Relaxed surfaces of InCuAgCdS4 (I-4)

Miller indices refer to the conventional cell with roughly a = 5.6 Å, c = 11.6 Å. A slab's termination, or an adsorbate's site, needn't be the most stable one. Unless it was free, the lattice is the bulk crystal's, which may come from another functional.

A (110) slab (3 Ag, 3 Cd, 3 Cu, 3 In and 12 S atoms), relaxed in RPBE with the first 12 atoms held:
24
Lattice="7.1662 0 0 -2.5934 6.6805 0 0 0 24.6491" pbc="T T F"
S 2.51 5.883 5.708
S -0.012 2.436 5.811
Cu 6.949 0.26 6.438
In 2.078 3.595 6.454
Ag 1.117 6.541 7.74
Cd -1.27 3.308 7.909
S -1.405 5.914 7.905
S 3.468 2.465 8.159
In 0 0 10.011
S 0.083 2.537 10.024
Cu 2.286 3.34 10.011
S 2.237 5.685 9.998
S 3.407 2.6 11.948
Cd 3.584 0.02 12.018
Ag -1.291 3.336 12.041
S -1.484 5.906 12.162
S -0.025 2.34 14.075
In 2.299 3.345 14.118
S 2.413 5.895 14.059
Cu -2.495 6.626 14.174
Ag 3.481 0.335 15.647
Cd 5.643 3.623 15.644
S -1.353 6.056 16.023
S 3.39 2.719 16.283

A (110) slab with CO2H added as an adsorbate (3 Ag, 1 C, 3 Cd, 3 Cu, 1 H, 3 In, 2 O and 12 S atoms), relaxed in RPBE with the first 12 atoms held:
28
Lattice="7.1662 0 0 -2.5934 6.6805 0 0 0 24.6491" pbc="T T F"
S 2.51 5.883 5.708
S -0.012 2.436 5.811
Cu 6.949 0.26 6.438
In 2.078 3.595 6.454
Ag 1.117 6.541 7.74
Cd -1.27 3.308 7.909
S -1.405 5.914 7.905
S 3.468 2.465 8.159
In 0 0 10.011
S 0.083 2.537 10.024
Cu 2.286 3.34 10.011
S 2.237 5.685 9.998
S 3.416 2.58 11.943
Ag 5.873 3.297 12.081
S -1.47 5.89 12.145
Cd 1.017 6.675 12.06
Cu 6.861 0.201 13.586
In 2.395 3.301 14.14
S 0.007 2.376 14.153
S 2.328 5.865 14.171
Ag 3.558 0.105 16.124
Cd 5.798 3.218 16.108
S 3.406 2.586 16.306
S -0.593 5.299 17.488
O -0.001 2.816 18.243
C 0.191 4.012 18.457
O 0.975 4.392 19.495
H 0.994 5.366 19.532

A (110) slab (3 Ag, 3 Cd, 3 Cu, 3 In and 12 S atoms), relaxed in RPBE with the first 12 atoms held:
24
Lattice="7.1662 0 0 -2.5934 6.6805 0 0 0 24.6491" pbc="T T F"
S 2.51 5.883 5.708
S -0.012 2.436 5.811
Cu 6.949 0.26 6.438
In 2.078 3.595 6.454
Ag 1.117 6.541 7.74
Cd -1.27 3.308 7.909
S -1.405 5.914 7.905
S 3.468 2.465 8.159
In 0 0 10.011
S 0.083 2.537 10.024
Cu 2.286 3.34 10.011
S 2.237 5.685 9.998
S 3.432 2.605 11.937
Cd 3.595 0.024 12.035
Ag -1.258 3.264 12.093
S -1.476 5.881 12.149
Cu 6.89 0.238 13.59
In 2.413 3.304 14.146
S 2.376 5.886 14.148
S 0.049 2.386 14.158
Ag 3.583 0.018 16.144
S 3.608 2.481 16.184
Cd -1.267 3.448 16.18
S 0.269 4.839 17.405

A (110) slab with CO2H added as an adsorbate (3 Ag, 1 C, 3 Cd, 3 Cu, 1 H, 3 In, 2 O and 12 S atoms), relaxed in RPBE with the first 12 atoms held:
28
Lattice="7.1662 0 0 -2.5934 6.6805 0 0 0 24.6491" pbc="T T F"
S 3.411 2.705 5.888
S -1.347 6.053 6.129
Ag 3.492 0.317 6.507
Cd 5.664 3.622 6.518
Cu -2.485 6.616 7.982
S -0.011 2.335 8.09
In 2.32 3.327 8.055
S 2.429 5.878 8.093
S -1.474 5.899 9.998
Cd 3.583 0 10.114
Ag -1.297 3.34 10.114
S 3.42 2.58 10.231
In 7.148 0.015 12.111
S 0.063 2.547 12.146
Cu 2.306 3.312 12.158
S 2.217 5.672 12.163
S 3.386 2.507 14.036
S -1.431 5.912 14.233
Cd 5.862 3.271 14.273
Ag 1.09 6.639 14.299
Cu 6.873 0.16 15.703
S 2.465 5.71 16.155
S -0.058 2.298 16.283
In 2.279 3.203 16.308
O 3.706 2.038 17.55
C 3.258 2.487 18.675
O 2.313 3.312 18.75
H 3.748 2.109 19.592

A (110) slab with CO2H added as an adsorbate (3 Ag, 1 C, 3 Cd, 3 Cu, 1 H, 3 In, 2 O and 12 S atoms), relaxed in RPBE with the first 12 atoms held:
28
Lattice="7.1662 0 0 -2.5934 6.6805 0 0 0 24.6491" pbc="T T F"
S 3.411 2.705 5.888
S -1.347 6.053 6.129
Ag 3.492 0.317 6.507
Cd 5.664 3.622 6.518
Cu -2.485 6.616 7.982
S -0.011 2.335 8.09
In 2.32 3.327 8.055
S 2.429 5.878 8.093
S -1.474 5.899 9.998
Cd 3.583 0 10.114
Ag -1.297 3.34 10.114
S 3.42 2.58 10.231
In 0 0.016 12.139
S 0.055 2.55 12.137
Cu 2.276 3.324 12.122
S 2.233 5.673 12.169
S 3.388 2.465 13.977
Cd 5.804 3.343 14.207
S -1.369 5.953 14.236
Ag 1.179 6.558 14.364
In 2.146 3.342 16.011
Cu 0.135 0.198 16.08
S 2.682 5.825 16.228
S -0.194 2.529 16.288
O 1.723 0.215 17.464
O 2.955 2.153 17.663
C 2.566 0.976 18.004
H 3.073 0.587 18.912

A (110) slab (3 Ag, 3 Cd, 3 Cu, 3 In and 12 S atoms), relaxed in RPBE with the first 12 atoms held:
24
Lattice="7.1662 0 0 -2.5934 6.6805 0 0 0 24.6491" pbc="T T F"
S 3.411 2.705 5.888
S -1.347 6.053 6.129
Ag 3.492 0.317 6.507
Cd 5.664 3.622 6.518
Cu -2.485 6.616 7.982
S -0.011 2.335 8.09
In 2.32 3.327 8.055
S 2.429 5.878 8.093
S -1.474 5.899 9.998
Cd 3.583 0 10.114
Ag -1.297 3.34 10.114
S 3.42 2.58 10.231
In 7.149 0.011 12.12
Cu 2.278 3.346 12.108
S 0.06 2.549 12.159
S 2.213 5.697 12.19
S 3.437 2.478 13.993
S -1.432 5.929 14.242
Cd 5.859 3.327 14.263
Ag 1.09 6.567 14.434
Cu 6.918 0.265 15.711
In 2.04 3.601 15.697
S -0.043 2.439 16.351
S 2.487 5.883 16.456

A (102) slab (5 Ag, 5 Cd, 5 Cu, 5 In and 20 S atoms), relaxed in RPBE with the first 23 atoms held:
40
Lattice="5.7245 0 0 0 16.4609 0 0 0 22.9022" pbc="T T F"
S 4.362 2.086 5.643
S 4.294 6.314 6.042
S 4.626 10.202 6.063
S 4.109 14.526 6.074
Cd 5.468 4.144 6.515
Ag 5.333 12.449 6.474
In 5.39 0.07 6.558
Cu 5.366 8.221 6.587
Ag 3.085 2.143 7.918
S 1.385 8.308 8.029
Cd 2.97 10.395 8.013
In 2.873 6.261 8.122
S 1.506 12.579 8.123
Cu 2.909 14.462 8.071
S 1.572 16.453 8.125
S 1.46 4.168 8.333
S 4.202 14.506 10.063
Cd 0 0.134 10.194
S 4.367 2.336 10.208
Cu 0 4.249 10.194
S 4.385 6.174 10.168
Ag 0 8.364 10.194
In 0 12.479 10.194
S 4.21 10.463 10.337
S 1.344 4.262 12.137
S 1.601 8.599 12.237
S 1.585 12.461 12.176
In 2.861 2.224 12.268
Cd 2.907 6.302 12.33
Cu 2.933 10.555 12.321
S 1.399 0.127 12.383
Ag 3.099 14.573 12.501
In 5.395 8.571 13.746
Cu 5.368 0.26 13.817
Cd 5.458 12.61 13.887
Ag 5.34 4.408 13.961
S 4.391 2.172 14.263
S 4.107 10.552 14.373
S 4.272 6.552 14.527
S 4.555 14.802 14.527

A (102) slab with CO2H added as an adsorbate (10 Ag, 1 C, 10 Cd, 10 Cu, 1 H, 10 In, 2 O and 40 S atoms), relaxed in RPBE with the first 46 atoms held:
84
Lattice="11.449 0 0 0 16.4609 0 0 0 22.9022" pbc="T T F"
S 4.272 6.548 5.874
S 9.996 6.548 5.874
S 4.555 14.795 5.873
S 10.279 14.795 5.873
S 4.112 10.549 6.029
S 9.837 10.549 6.029
S 4.392 2.165 6.14
S 10.116 2.165 6.14
Ag 5.34 4.403 6.439
Ag 11.064 4.403 6.439
Cd 5.468 12.606 6.511
Cd 11.192 12.606 6.511
Cu 5.367 0.251 6.585
Cu 11.091 0.251 6.585
In 5.396 8.565 6.656
In 11.12 8.565 6.656
Ag 3.101 14.568 7.9
Ag 8.825 14.568 7.9
S 1.4 0.122 8.02
S 7.124 0.122 8.02
In 2.861 2.22 8.134
In 8.586 2.22 8.134
Cd 2.908 6.297 8.072
Cd 8.632 6.297 8.072
Cu 2.938 10.548 8.083
Cu 8.662 10.548 8.083
S 1.603 8.594 8.164
S 7.328 8.594 8.164
S 1.59 12.454 8.228
S 7.314 12.454 8.228
S 1.344 4.259 8.264
S 7.068 4.259 8.264
S 4.22 10.439 10.063
S 9.945 10.439 10.063
Cd 0 0.134 10.208
Cd 5.725 0.134 10.208
S 4.367 2.336 10.195
S 10.091 2.336 10.195
Cu 0 4.249 10.208
Cu 5.725 4.249 10.208
S 4.385 6.174 10.234
S 10.109 6.174 10.234
Ag 0 8.364 10.208
Ag 5.725 8.364 10.208
In 0 12.479 10.208
In 5.725 12.479 10.208
S 4.171 14.493 10.34
S 9.905 14.502 10.328
S 1.449 4.153 12.066
S 7.17 4.179 12.082
Cd 2.832 10.401 12.245
In 2.857 6.243 12.265
In 8.604 6.263 12.281
S 7.156 8.32 12.343
S 7.224 12.541 12.264
S 1.474 12.593 12.301
Cu 2.913 14.46 12.343
Cu 8.608 14.454 12.326
S 7.251 16.428 12.301
S 1.56 16.451 12.274
S 1.361 8.285 12.395
Cd 8.725 10.405 12.396
Ag 3.081 2.133 12.484
Ag 8.774 2.123 12.476
Cu 5.434 8.058 13.739
In 11.102 0.062 13.839
Cu 11.067 8.208 13.846
In 5.324 0.009 13.863
Cd 5.461 4.12 13.904
Cd 11.18 4.123 13.886
Ag 5.35 12.514 13.944
Ag 11.04 12.44 13.972
S 4.555 10.1 14.324
S 9.81 14.519 14.307
S 4.218 6.282 14.394
S 10.01 6.294 14.371
S 10.34 10.191 14.368
S 3.997 14.508 14.401
S 4.339 2.068 14.76
S 10.064 2.073 14.751
H 3.489 8.144 15.693
C 3.34 10.072 15.745
O 3.042 8.849 16.219
O 2.884 11.091 16.196

A (102) slab with CO2H added as an adsorbate (10 Ag, 1 C, 10 Cd, 10 Cu, 1 H, 10 In, 2 O and 40 S atoms), relaxed in RPBE with the first 46 atoms held:
84
Lattice="11.449 0 0 0 16.4609 0 0 0 22.9022" pbc="T T F"
S 4.362 2.086 5.643
S 10.087 2.086 5.643
S 4.294 6.314 6.042
S 10.018 6.314 6.042
S 4.626 10.202 6.063
S 10.35 10.202 6.063
S 4.109 14.526 6.074
S 9.834 14.526 6.074
Cd 5.468 4.144 6.515
Cd 11.193 4.144 6.515
Ag 5.333 12.449 6.474
Ag 11.058 12.449 6.474
In 5.39 0.07 6.558
In 11.114 0.07 6.558
Cu 5.366 8.221 6.587
Cu 11.09 8.221 6.587
Ag 3.085 2.143 7.918
Ag 8.809 2.143 7.918
S 1.385 8.308 8.029
S 7.11 8.308 8.029
Cd 2.97 10.395 8.013
Cd 8.694 10.395 8.013
In 2.873 6.261 8.122
In 8.597 6.261 8.122
S 1.506 12.579 8.123
S 7.23 12.579 8.123
Cu 2.909 14.462 8.071
Cu 8.634 14.462 8.071
S 1.572 16.453 8.125
S 7.297 16.453 8.125
S 1.46 4.168 8.333
S 7.185 4.168 8.333
S 4.202 14.506 10.063
S 9.926 14.506 10.063
Cd 0 0.134 10.194
Cd 5.725 0.134 10.194
S 4.367 2.336 10.208
S 10.091 2.336 10.208
Cu 0 4.249 10.194
Cu 5.725 4.249 10.194
S 4.385 6.174 10.168
S 10.109 6.174 10.168
Ag 0 8.364 10.194
Ag 5.725 8.364 10.194
In 0 12.479 10.194
In 5.725 12.479 10.194
S 4.202 10.466 10.348
S 9.918 10.469 10.346
S 1.337 4.248 12.13
S 7.053 4.26 12.158
S 1.581 8.568 12.242
S 1.54 12.4 12.222
S 7.249 12.479 12.228
Ag 2.883 14.582 12.246
S 7.191 0.172 12.318
In 2.871 2.223 12.29
In 8.618 2.27 12.274
Cd 2.899 6.28 12.326
Cd 8.612 6.298 12.321
S 7.303 8.6 12.252
Cu 2.921 10.516 12.325
Cu 8.634 10.56 12.334
S 1.358 0.149 12.404
Ag 8.815 14.571 12.514
Cu 5.489 0.406 13.733
In 5.375 8.496 13.761
In 11.096 8.565 13.75
Cu 11.06 0.27 13.855
Cd 5.384 12.432 13.915
Ag 5.317 4.303 14.008
Ag 11.078 4.422 13.966
Cd 11.154 12.597 13.955
S 10.109 2.194 14.293
S 4.222 2.108 14.4
S 4.028 10.445 14.429
S 9.795 10.537 14.388
S 4.638 14.841 14.385
S 4.253 6.477 14.528
S 9.97 6.547 14.525
S 10.257 14.804 14.539
H 3.424 0.274 15.686
C 3.419 14.797 15.781
O 3.029 13.753 16.247
O 3.016 16.003 16.212

A (102) slab with CO2H added as an adsorbate (10 Ag, 1 C, 10 Cd, 10 Cu, 1 H, 10 In, 2 O and 40 S atoms), relaxed in RPBE with the first 46 atoms held:
84
Lattice="11.449 0 0 0 16.4609 0 0 0 22.9022" pbc="T T F"
S 4.362 2.086 5.643
S 10.087 2.086 5.643
S 4.294 6.314 6.042
S 10.018 6.314 6.042
S 4.626 10.202 6.063
S 10.35 10.202 6.063
S 4.109 14.526 6.074
S 9.834 14.526 6.074
Cd 5.468 4.144 6.515
Cd 11.193 4.144 6.515
Ag 5.333 12.449 6.474
Ag 11.058 12.449 6.474
In 5.39 0.07 6.558
In 11.114 0.07 6.558
Cu 5.366 8.221 6.587
Cu 11.09 8.221 6.587
Ag 3.085 2.143 7.918
Ag 8.809 2.143 7.918
S 1.385 8.308 8.029
S 7.11 8.308 8.029
Cd 2.97 10.395 8.013
Cd 8.694 10.395 8.013
In 2.873 6.261 8.122
In 8.597 6.261 8.122
S 1.506 12.579 8.123
S 7.23 12.579 8.123
Cu 2.909 14.462 8.071
Cu 8.634 14.462 8.071
S 1.572 16.453 8.125
S 7.297 16.453 8.125
S 1.46 4.168 8.333
S 7.185 4.168 8.333
S 4.202 14.506 10.063
S 9.926 14.506 10.063
Cd 0 0.134 10.194
Cd 5.725 0.134 10.194
S 4.367 2.336 10.208
S 10.091 2.336 10.208
Cu 0 4.249 10.194
Cu 5.725 4.249 10.194
S 4.385 6.174 10.168
S 10.109 6.174 10.168
Ag 0 8.364 10.194
Ag 5.725 8.364 10.194
In 0 12.479 10.194
In 5.725 12.479 10.194
S 4.211 10.456 10.334
S 9.917 10.472 10.348
S 1.311 4.252 12.118
S 7.125 4.32 12.109
S 1.579 8.531 12.237
S 7.349 8.621 12.231
S 1.575 12.377 12.175
In 2.834 2.217 12.297
In 8.628 2.274 12.264
Cd 2.903 6.251 12.33
Cd 8.67 6.354 12.343
Cu 2.917 10.479 12.303
S 7.194 12.465 12.262
Ag 2.953 14.574 12.273
S 1.357 0.118 12.389
S 7.141 0.229 12.376
Cu 8.659 10.595 12.36
Ag 8.795 14.488 12.502
Cu 5.592 1.184 13.587
In 5.424 8.379 13.726
Cu 11.063 0.294 13.838
In 11.119 8.609 13.782
Ag 5.416 4.018 13.884
Cd 5.26 12.35 13.887
Ag 11.083 4.456 13.98
Cd 11.378 12.645 14.09
S 10.124 2.219 14.288
S 4.39 6.294 14.437
S 4.018 10.274 14.398
S 9.873 10.618 14.383
S 10.254 14.815 14.47
S 3.929 2.165 14.567
S 9.997 6.586 14.561
S 4.319 14.577 14.628
O 2.205 13.163 15.608
C 2.839 14.205 15.611
H 3.05 16.005 16.235
O 2.444 15.251 16.381

A (102) slab with CO2H added as an adsorbate (10 Ag, 1 C, 10 Cd, 10 Cu, 1 H, 10 In, 2 O and 40 S atoms), relaxed in RPBE with the first 46 atoms held:
84
Lattice="11.449 0 0 0 16.4609 0 0 0 22.9022" pbc="T T F"
S 4.272 6.548 5.874
S 9.996 6.548 5.874
S 4.555 14.795 5.873
S 10.279 14.795 5.873
S 4.112 10.549 6.029
S 9.837 10.549 6.029
S 4.392 2.165 6.14
S 10.116 2.165 6.14
Ag 5.34 4.403 6.439
Ag 11.064 4.403 6.439
Cd 5.468 12.606 6.511
Cd 11.192 12.606 6.511
Cu 5.367 0.251 6.585
Cu 11.091 0.251 6.585
In 5.396 8.565 6.656
In 11.12 8.565 6.656
Ag 3.101 14.568 7.9
Ag 8.825 14.568 7.9
S 1.4 0.122 8.02
S 7.124 0.122 8.02
In 2.861 2.22 8.134
In 8.586 2.22 8.134
Cd 2.908 6.297 8.072
Cd 8.632 6.297 8.072
Cu 2.938 10.548 8.083
Cu 8.662 10.548 8.083
S 1.603 8.594 8.164
S 7.328 8.594 8.164
S 1.59 12.454 8.228
S 7.314 12.454 8.228
S 1.344 4.259 8.264
S 7.068 4.259 8.264
S 4.22 10.439 10.063
S 9.945 10.439 10.063
Cd 0 0.134 10.208
Cd 5.725 0.134 10.208
S 4.367 2.336 10.195
S 10.091 2.336 10.195
Cu 0 4.249 10.208
Cu 5.725 4.249 10.208
S 4.385 6.174 10.234
S 10.109 6.174 10.234
Ag 0 8.364 10.208
Ag 5.725 8.364 10.208
In 0 12.479 10.208
In 5.725 12.479 10.208
S 4.181 14.491 10.315
S 9.89 14.499 10.331
S 1.447 4.219 12.029
S 7.091 4.155 12.141
S 1.588 16.384 12.229
S 7.228 0.02 12.314
Ag 2.951 2.135 12.277
In 2.954 6.241 12.332
In 8.567 6.204 12.281
S 1.529 12.579 12.275
S 7.24 12.595 12.28
Cu 2.974 14.45 12.349
Cu 8.588 14.536 12.326
S 1.425 8.279 12.372
S 7.123 8.3 12.367
Cd 2.981 10.379 12.398
Cd 8.699 10.391 12.39
Ag 8.743 2.144 12.462
In 11.157 0.035 13.824
Cu 5.405 8.196 13.837
Cu 11.112 8.2 13.788
Cd 11.217 4.145 13.881
Ag 5.36 12.445 13.932
Ag 11.075 12.426 13.909
In 5.553 0.245 14.221
Cd 5.575 3.964 14.244
S 10.027 6.307 14.338
S 4.665 10.194 14.332
S 10.377 10.182 14.322
S 9.855 14.502 14.29
S 4.249 14.568 14.251
S 4.398 6.27 14.379
S 3.916 2.078 14.56
S 10.149 2.063 14.693
O 6.905 2.99 15.942
O 6.795 0.686 15.966
C 7.105 1.85 16.426
H 7.641 1.803 17.398

A (102) slab with CO2H added as an adsorbate (10 Ag, 1 C, 10 Cd, 10 Cu, 1 H, 10 In, 2 O and 40 S atoms), relaxed in RPBE with the first 46 atoms held:
84
Lattice="11.449 0 0 0 16.4609 0 0 0 22.9022" pbc="T T F"
S 4.272 6.548 5.874
S 9.996 6.548 5.874
S 4.555 14.795 5.873
S 10.279 14.795 5.873
S 4.112 10.549 6.029
S 9.837 10.549 6.029
S 4.392 2.165 6.14
S 10.116 2.165 6.14
Ag 5.34 4.403 6.439
Ag 11.064 4.403 6.439
Cd 5.468 12.606 6.511
Cd 11.192 12.606 6.511
Cu 5.367 0.251 6.585
Cu 11.091 0.251 6.585
In 5.396 8.565 6.656
In 11.12 8.565 6.656
Ag 3.101 14.568 7.9
Ag 8.825 14.568 7.9
S 1.4 0.122 8.02
S 7.124 0.122 8.02
In 2.861 2.22 8.134
In 8.586 2.22 8.134
Cd 2.908 6.297 8.072
Cd 8.632 6.297 8.072
Cu 2.938 10.548 8.083
Cu 8.662 10.548 8.083
S 1.603 8.594 8.164
S 7.328 8.594 8.164
S 1.59 12.454 8.228
S 7.314 12.454 8.228
S 1.344 4.259 8.264
S 7.068 4.259 8.264
S 4.22 10.439 10.063
S 9.945 10.439 10.063
Cd 0 0.134 10.208
Cd 5.725 0.134 10.208
S 4.367 2.336 10.195
S 10.091 2.336 10.195
Cu 0 4.249 10.208
Cu 5.725 4.249 10.208
S 4.385 6.174 10.234
S 10.109 6.174 10.234
Ag 0 8.364 10.208
Ag 5.725 8.364 10.208
In 0 12.479 10.208
In 5.725 12.479 10.208
S 4.176 14.497 10.318
S 9.9 14.5 10.282
S 7.195 4.173 12.046
S 1.443 4.164 12.082
S 7.317 0.02 12.239
Cu 8.608 14.504 12.226
In 2.868 6.245 12.285
In 8.611 6.261 12.289
S 1.5 12.595 12.284
S 7.242 12.576 12.257
Cu 2.889 14.517 12.316
S 1.535 16.429 12.296
S 1.395 8.309 12.369
S 7.123 8.313 12.371
Cd 2.973 10.4 12.393
Cd 8.723 10.391 12.405
Ag 3.031 2.094 12.464
Ag 8.839 2.161 12.477
In 5.418 0.081 13.819
Cu 5.38 8.198 13.807
Cu 11.11 8.216 13.817
Cd 5.484 4.128 13.867
Cd 11.173 4.077 13.929
Ag 5.363 12.407 13.905
Ag 11.095 12.458 13.97
S 9.84 14.53 14.113
S 4.64 10.181 14.333
S 4.185 14.5 14.251
In 0 16.434 14.34
S 4.306 6.296 14.351
S 10.045 6.309 14.353
S 10.384 10.206 14.352
S 10.043 2.023 14.693
S 4.366 2.08 14.722
O 1.191 0.009 16.121
O 1.064 14.196 16.154
C 1.418 15.281 16.624
H 1.995 15.326 17.573

A (102) slab (10 Ag, 10 Cd, 10 Cu, 10 In and 40 S atoms), relaxed in RPBE with the first 46 atoms held:
80
Lattice="11.449 0 0 0 16.4609 0 0 0 22.9022" pbc="T T F"
S 4.272 6.548 5.874
S 9.996 6.548 5.874
S 4.555 14.795 5.873
S 10.279 14.795 5.873
S 4.112 10.549 6.029
S 9.837 10.549 6.029
S 4.392 2.165 6.14
S 10.116 2.165 6.14
Ag 5.34 4.403 6.439
Ag 11.064 4.403 6.439
Cd 5.468 12.606 6.511
Cd 11.192 12.606 6.511
Cu 5.367 0.251 6.585
Cu 11.091 0.251 6.585
In 5.396 8.565 6.656
In 11.12 8.565 6.656
Ag 3.101 14.568 7.9
Ag 8.825 14.568 7.9
S 1.4 0.122 8.02
S 7.124 0.122 8.02
In 2.861 2.22 8.134
In 8.586 2.22 8.134
Cd 2.908 6.297 8.072
Cd 8.632 6.297 8.072
Cu 2.938 10.548 8.083
Cu 8.662 10.548 8.083
S 1.603 8.594 8.164
S 7.328 8.594 8.164
S 1.59 12.454 8.228
S 7.314 12.454 8.228
S 1.344 4.259 8.264
S 7.068 4.259 8.264
S 4.22 10.439 10.063
S 9.945 10.439 10.063
Cd 0 0.134 10.208
Cd 5.725 0.134 10.208
S 4.367 2.336 10.195
S 10.091 2.336 10.195
Cu 0 4.249 10.208
Cu 5.725 4.249 10.208
S 4.385 6.174 10.234
S 10.109 6.174 10.234
Ag 0 8.364 10.208
Ag 5.725 8.364 10.208
In 0 12.479 10.208
In 5.725 12.479 10.208
S 4.176 14.496 10.329
S 9.9 14.496 10.331
S 1.456 4.167 12.065
S 7.178 4.165 12.07
In 2.865 6.261 12.273
In 8.593 6.257 12.279
S 1.497 12.578 12.282
S 7.223 12.579 12.284
Cu 2.902 14.456 12.329
Cu 8.624 14.464 12.327
S 1.562 16.447 12.279
S 7.285 16.454 12.283
S 1.381 8.309 12.373
S 7.109 8.306 12.374
Cd 2.965 10.395 12.384
Cd 8.69 10.394 12.387
Ag 3.08 2.136 12.468
Ag 8.818 2.146 12.474
In 5.378 0.07 13.849
In 11.104 0.066 13.845
Cu 5.361 8.22 13.81
Cu 11.087 8.219 13.815
Cd 5.445 4.135 13.874
Cd 11.186 4.136 13.882
Ag 5.325 12.44 13.93
Ag 11.052 12.443 13.937
S 4.616 10.197 14.339
S 10.34 10.197 14.343
S 4.104 14.518 14.322
S 9.825 14.521 14.325
S 4.286 6.315 14.354
S 10.018 6.311 14.357
S 4.338 2.083 14.755
S 10.077 2.084 14.758
